Relaxed crystal structures

Mg2IrAl (P63/mmc), relaxed in r2SCAN:
{"group": "P6_3/mmc", "cell": {"a": 4.316, "c": 8.587}, "sites": [["Mg", "4f", "1/3", "2/3", 0.5802], ["Ir", "2c", "1/3", "2/3", 0.25], ["Al", "2b", 0, 0, 0.25]]}

Mg2IrAl (F-43m), relaxed in r2SCAN:
{"group": "F-43m", "cell": {"a": 6.291}, "sites": [["Al", "4a", 0, 0, 0], ["Mg", "4b", 0.5, 0.5, 0.5], ["Ir", "4c", 0.25, 0.25, 0.25], ["Mg", "4d", 0.75, 0.75, 0.75]]}

PrIrAl4Si2 (P4/mmm), relaxed in r2SCAN:
{"group": "P4/mmm", "cell": {"a": 4.247, "c": 8.018}, "sites": [["Pr", "1a", 0, 0, 0], ["Ir", "1b", 0, 0, 0.5], ["Al", "4i", 0, 0.5, 0.3335], ["Si", "2h", 0.5, 0.5, 0.144]]}

PrIrAl6 (P4/mmm), relaxed in r2SCAN:
{"group": "P4/mmm", "cell": {"a": 4.262, "c": 8.425}, "sites": [["Pr", "1a", 0, 0, 0], ["Ir", "1b", 0, 0, 0.5], ["Al", "4i", 0, 0.5, 0.3385], ["Al", "2h", 0.5, 0.5, 0.1479]]}

VIr2Al8 (C2/m), relaxed in r2SCAN:
{"group": "C2/m", "cell": {"a": 8.673, "b": 3.767, "c": 9.898, "beta": 102.86}, "sites": [["V", "2a", 0, 0, 0], ["Ir", "4i", 0.8966, 0, 0.3562], ["Al", "4i", 0.7233, 0, 0.0885], ["Al", "4i", 0.4464, 0, 0.1833], ["Al", "4i", 0.1754, 0, 0.2736], ["Al", "4i", 0.6308, 0, 0.4586]]}
